Relaxed point defects in VMgSiO4 (P4122)

Each is one defect in a periodic cell, named by the atoms that it adds and removes. Nearby atoms may have rearranged, and its site needn't be the most stable one. Unless it was free, the lattice is the bulk crystal's, which may come from another functional.

One Si vacancy (Mg16O64Si15V16, net moment 2 μB), relaxed in r2SCAN+U:
111
Lattice="5.775 5.775 -8.1367 5.775 -5.775 -8.1367 -5.775 -5.775 -8.1367" pbc="T T T"
V 4.446 -5.766 -22.367
Mg 2.895 -7.188 -20.332
O 4.312 -5.624 -20.271
O 4.34 -2.884 -20.268
Si 4.333 -4.272 -19.331
O 2.979 -4.29 -18.364
O 5.697 -4.321 -18.367
O 2.953 -7.223 -18.273
Mg 7.233 -2.839 -18.275
O 2.942 -1.469 -18.256
O 5.648 -1.458 -18.21
O 8.753 -1.426 -18.213
Si 4.302 -7.236 -17.306
Si 4.286 -1.484 -17.286
O 4.306 -5.874 -16.367
O 4.326 -0.128 -16.36
V 0.013 -4.382 -16.287
Mg 2.88 -4.36 -16.271
O 4.309 -2.831 -16.312
O 10.088 -0.119 -16.323
O 1.479 -8.597 -16.219
O 1.474 -5.911 -16.167
V 5.772 -4.362 -16.245
O 1.481 -2.814 -16.203
O 7.251 -2.824 -16.204
O 1.493 -0.113 -16.197
O 7.265 -0.117 -16.18
Si 1.502 -1.448 -15.254
Si 1.491 -7.285 -15.218
Si 7.268 -1.473 -15.245
O -0.233 -10.149 -14.34
Mg -1.42 -8.644 -14.258
O 0.12 -7.251 -14.284
O 2.848 -7.235 -14.278
O 0.11 -1.452 -14.333
O 5.893 -1.462 -14.314
O 2.877 -1.441 -14.292
O 8.622 -1.448 -14.274
V 4.363 0.026 -14.273
V -1.393 -5.777 -14.245
V 4.381 -5.773 -14.245
O 0.112 -4.293 -14.171
O 2.821 -4.311 -14.186
Mg -1.428 -2.913 -14.237
Mg 4.352 -2.91 -14.227
O 5.924 1.42 -14.171
O 8.612 1.421 -14.187
O 5.897 -4.289 -14.146
Si 1.467 -4.295 -13.228
Si 7.264 -4.283 -13.217
Si 7.27 1.458 -13.217
O 1.418 -5.641 -12.275
O 1.459 -2.962 -12.262
O 7.249 -2.936 -12.254
O 7.261 0.109 -12.268
O 7.252 2.816 -12.264
V 0.026 -7.193 -12.166
Mg 2.903 -7.19 -12.192
O -1.502 -2.983 -12.177
O 4.298 -2.936 -12.165
V -0.034 -1.431 -12.216
Mg 2.895 -1.43 -12.204
V 5.777 -1.39 -12.197
O 4.303 0.118 -12.157
O 4.309 2.847 -12.164
O -1.467 -5.683 -12.125
O 4.29 -5.648 -12.132
O 1.375 -8.324 -12.034
O 1.467 -0.166 -11.999
Si -1.491 -4.307 -11.192
Si 4.291 -4.285 -11.2
Si 4.256 1.487 -11.229
O -0.124 -4.292 -10.268
O 5.667 -4.282 -10.304
O 5.624 1.477 -10.274
V 1.401 -5.759 -10.151
O -2.829 -4.31 -10.224
O 2.953 -4.295 -10.221
Mg 1.421 -2.887 -10.185
Mg 7.2 -2.876 -10.16
V 1.38 0.017 -10.225
V 7.164 0.016 -10.154
O 2.921 1.464 -10.229
Mg 7.191 2.886 -10.168
O -0.106 -1.452 -10.105
O 5.647 -1.461 -10.09
O 2.919 -1.438 -10.095
O 5.668 4.299 -10.074
Si 4.286 -1.466 -9.153
Si 4.313 4.299 -9.13
V 0.013 -4.374 -8.158
V 5.782 -4.369 -8.185
Mg -2.875 -4.329 -8.151
O -1.426 -2.797 -8.228
O 4.294 -2.81 -8.207
O 4.299 -0.104 -8.218
O 4.317 2.944 -8.17
Mg 2.904 -4.345 -8.137
O 1.476 -2.823 -8.095
O 1.478 -0.11 -8.085
Mg 2.902 1.426 -8.148
Si 1.485 -1.476 -7.133
O -2.539 -4.399 -6.26
O 0.131 -1.468 -6.191
O 2.825 -1.465 -6.158
Mg -1.41 -2.867 -6.121
O 2.823 1.466 -6.066
O 1.484 0.126 -4.155
V 0.001 -1.392 -4.064
Mg 2.859 -1.415 -4.071
V 1.391 0.009 -2.029
